Relaxed surfaces of ClBaBi3O4Se (P4/nmm)

Miller indices refer to the conventional cell with roughly a = 5.6 Å, c = 12.7 Å. A slab's termination, or an adsorbate's site, needn't be the most stable one. Unless it was free, the lattice is the bulk crystal's, which may come from another functional.

A (001) slab (2 Ba, 6 Bi, 2 Cl, 8 O and 2 Se atoms), relaxed in r2SCAN:
20
Lattice="5.6222 0 0 0 5.6222 0 0 0 28.6256" pbc="T T F"
Cl 2.811 2.811 8.277
Ba 0 2.811 9.678
Bi 2.811 0 10.226
O 1.447 1.338 11.272
O 4.175 1.338 11.272
O 1.447 4.284 11.272
O 4.175 4.284 11.272
Bi 0 0 12.523
Bi 2.811 2.811 12.476
Se 0 2.811 14.186
Se 2.811 0 14.439
Bi 0 0 16.149
Bi 2.811 2.811 16.103
O 1.364 1.473 17.353
O 4.258 1.473 17.353
O 1.364 4.15 17.353
O 4.258 4.15 17.353
Bi 0 2.811 18.399
Ba 2.811 0 18.947
Cl 0 0 20.348

A (001) slab (2 Ba, 6 Bi, 2 Cl, 8 O and 2 Se atoms), relaxed in r2SCAN:
20
Lattice="5.6222 0 0 0 5.6222 0 0 0 28.3771" pbc="T T F"
Se 2.811 0 8.184
Bi 0 0 9.599
Bi 2.811 2.811 9.599
O 1.317 1.495 10.825
O 4.306 1.495 10.825
O 1.317 4.128 10.825
O 4.306 4.128 10.825
Bi 0 2.811 11.919
Ba 2.811 0 12.383
Cl 0 0 14.189
Cl 2.811 2.811 14.189
Ba 0 2.811 15.994
Bi 2.811 0 16.458
O 1.495 1.317 17.552
O 4.128 1.317 17.552
O 1.495 4.306 17.552
O 4.128 4.306 17.552
Bi 0 0 18.778
Bi 2.811 2.811 18.778
Se 0 2.811 20.194

A (103) slab (8 Ba, 24 Bi, 8 Cl, 32 O and 8 Se atoms), relaxed in r2SCAN:
80
Lattice="5.6222 0 0 0 21.1892 0 0 0 28.2331" pbc="T T F"
Bi 0 5.136 8.038
O 1.358 6.878 8.129
O 4.264 6.878 8.129
Cl 0 12.238 8.17
Bi 0 15.989 8.235
Ba 0 8.961 8.439
O 1.342 17.666 8.45
O 4.281 17.666 8.45
Se 0 1.761 8.566
Bi 0 19.338 8.973
Ba 2.811 13.206 9.495
O 1.469 4.685 9.63
O 4.154 4.685 9.63
Bi 2.811 6.452 9.616
Bi 2.811 2.622 9.658
Cl 2.811 9.965 9.743
O 1.352 15.375 9.834
O 4.271 15.375 9.834
Se 2.811 20.584 10
Bi 2.811 17.161 10.121
Bi 0 0.749 11.24
Cl 0 7.853 11.477
O 1.485 2.412 11.566
O 4.137 2.412 11.566
Se 0 18.426 11.555
Bi 0 11.371 11.746
O 1.357 13.106 11.693
O 4.265 13.106 11.693
Bi 0 14.982 11.742
Ba 0 4.567 11.824
Ba 2.811 8.829 12.898
Bi 2.811 19.645 12.97
Se 2.811 15.956 13.115
O 1.485 0.234 13.226
O 4.137 0.234 13.226
Bi 2.811 1.929 13.242
Cl 2.811 5.536 13.286
O 1.376 10.983 13.339
O 4.246 10.983 13.339
Bi 2.811 12.818 13.435
Bi 0 17.185 14.798
Cl 0 3.277 14.947
O 1.435 19.019 14.894
O 4.187 19.019 14.894
Bi 0 6.885 14.991
O 1.326 8.58 15.007
O 4.297 8.58 15.007
Se 0 14.046 15.118
Bi 0 10.357 15.263
Ba 0 21.174 15.335
Ba 2.811 4.247 16.409
Bi 2.811 15.02 16.491
O 1.454 16.897 16.541
O 4.168 16.897 16.541
Bi 2.811 18.632 16.487
O 1.326 6.401 16.667
O 4.296 6.401 16.667
Se 2.811 11.576 16.679
Cl 2.811 0.96 16.756
Bi 2.811 8.064 16.993
Bi 0 12.842 18.112
Se 0 9.419 18.233
O 1.46 14.627 18.4
O 4.163 14.627 18.4
Cl 0 20.037 18.491
Bi 0 2.361 18.617
O 1.343 4.128 18.603
O 4.28 4.128 18.603
Bi 0 6.192 18.575
Ba 0 16.797 18.738
Bi 2.811 10.665 19.261
Se 2.811 7.052 19.667
O 1.469 12.336 19.783
O 4.153 12.336 19.783
Ba 2.811 21.041 19.794
Bi 2.811 14.014 19.998
O 1.453 1.935 20.104
O 4.169 1.935 20.104
Cl 2.811 17.765 20.063
Bi 2.811 3.678 20.195

A (113) slab (8 Ba, 24 Bi, 8 Cl, 32 O and 8 Se atoms), relaxed in r2SCAN:
80
Lattice="7.9511 0 0 3.9755 17.514 0 0 0 26.2206" pbc="T T F"
O 4.185 2.737 7.778
O 7.742 2.737 7.778
O 9.939 11.964 8.169
O 5.963 11.905 8.337
Ba 1.988 3.971 8.509
Ba 9.939 9.344 8.497
Bi 5.963 3.471 8.576
Bi 4 0.506 8.711
Bi 7.926 0.506 8.711
Cl 3.877 6.764 8.722
Cl 8.049 6.764 8.722
Bi 5.963 9.867 8.82
Se 5.963 15.646 9.034
Se 9.939 15.757 9.064
Bi 3.82 12.657 9.175
Bi 8.107 12.657 9.175
O 1.988 1.549 9.452
O 5.963 1.56 9.485
O 4.02 10.507 9.62
O 7.907 10.507 9.62
O 3.906 0.311 10.904
O 8.021 0.311 10.904
O 5.963 9.236 10.93
O 9.939 9.097 11.113
Ba 5.963 6.537 11.207
Cl 3.953 3.954 11.496
Cl 7.974 3.954 11.496
Se 9.939 12.702 11.501
Bi 4.041 15.564 11.451
Bi 7.886 15.564 11.451
Bi 1.988 1.086 11.572
Bi 1.988 6.979 11.692
Se 5.963 12.929 11.776
Bi 4.019 9.903 11.926
Bi 7.907 9.903 11.926
Ba 5.963 1.422 12.089
O 3.937 7.76 12.365
O 7.989 7.76 12.365
O 5.963 16.572 12.357
O 9.939 16.362 12.463
O 1.988 6.4 13.758
O 5.963 6.191 13.864
O 3.937 15.003 13.855
O 7.989 15.003 13.855
Ba 1.988 3.827 14.132
Bi 4.019 12.859 14.294
Bi 7.907 12.859 14.294
Se 5.963 9.834 14.445
Bi 9.939 15.783 14.529
Bi 5.963 4.162 14.649
Cl 3.998 1.295 14.725
Cl 7.928 1.295 14.725
Se 9.939 10.061 14.72
Bi 4.041 7.198 14.769
Bi 7.886 7.198 14.769
Ba 5.963 16.225 15.014
O 9.939 13.665 15.108
O 4.045 4.938 15.317
O 7.881 4.938 15.317
O 5.963 13.526 15.291
O 4.02 12.255 16.601
O 7.907 12.255 16.601
O 1.988 3.689 16.735
O 5.963 3.7 16.769
Bi 3.82 10.106 17.045
Bi 8.107 10.106 17.045
Se 1.988 7.005 17.157
Se 5.963 7.116 17.187
Bi 5.963 12.895 17.401
Bi 3.951 4.742 17.51
Bi 7.976 4.742 17.51
Cl 3.877 15.998 17.498
Cl 8.049 15.998 17.498
Bi 1.988 1.777 17.645
Ba 5.963 1.277 17.711
Ba 9.939 13.418 17.723
O 5.963 10.857 17.884
O 9.939 10.798 18.051
O 3.766 2.512 18.443
O 8.16 2.512 18.443

A (101) slab (6 Ba, 18 Bi, 6 Cl, 24 O and 6 Se atoms), relaxed in r2SCAN:
60
Lattice="5.6222 0 0 0 14.0038 0 0 0 30.1261" pbc="T T F"
Ba 0 11.286 7.999
Bi 0 4.336 8.474
Cl 2.811 12.686 8.51
O 1.322 2.576 8.749
O 4.3 2.576 8.749
O 1.35 9.359 8.709
O 4.272 9.359 8.709
Se 2.811 5.628 8.766
Bi 0 1 9.414
Bi 0 7.775 9.407
Bi 2.811 9.678 10.207
Bi 2.811 3.055 10.34
O 1.323 1.27 11.108
O 4.3 1.27 11.108
O 1.458 8.123 11.097
O 4.165 8.123 11.097
Cl 0 11.742 11.129
Se 0 4.747 11.16
Ba 2.811 13.279 11.831
Bi 2.811 6.445 11.91
Bi 0 1.888 12.864
Ba 0 8.986 13.121
Se 2.811 3.428 13.733
O 1.359 0.24 13.849
O 4.263 0.24 13.849
O 1.457 6.911 13.76
O 4.165 6.911 13.76
Cl 2.811 10.6 13.772
Bi 0 5.163 14.706
Bi 0 12.773 14.757
Bi 2.811 0.94 15.42
Bi 2.811 7.335 15.369
O 1.452 5.863 16.277
O 4.17 5.863 16.277
Se 0 2.676 16.393
Cl 0 9.507 16.354
O 1.354 13.196 16.366
O 4.268 13.196 16.366
Ba 2.811 11.121 17.005
Bi 2.811 4.215 17.262
Bi 0 13.662 18.216
Ba 0 6.828 18.295
Se 2.811 1.356 18.966
O 1.489 4.833 19.018
O 4.134 4.833 19.018
Cl 2.811 8.365 18.998
O 1.354 11.984 19.029
O 4.269 11.984 19.029
Bi 0 3.049 19.786
Bi 0 10.429 19.919
Bi 2.811 5.103 20.712
Bi 2.811 12.332 20.719
Se 0 0.476 21.36
O 1.489 3.528 21.378
O 4.133 3.528 21.378
O 1.461 10.749 21.417
O 4.161 10.749 21.417
Cl 0 7.421 21.616
Bi 2.811 1.768 21.653
Ba 2.811 8.822 22.128
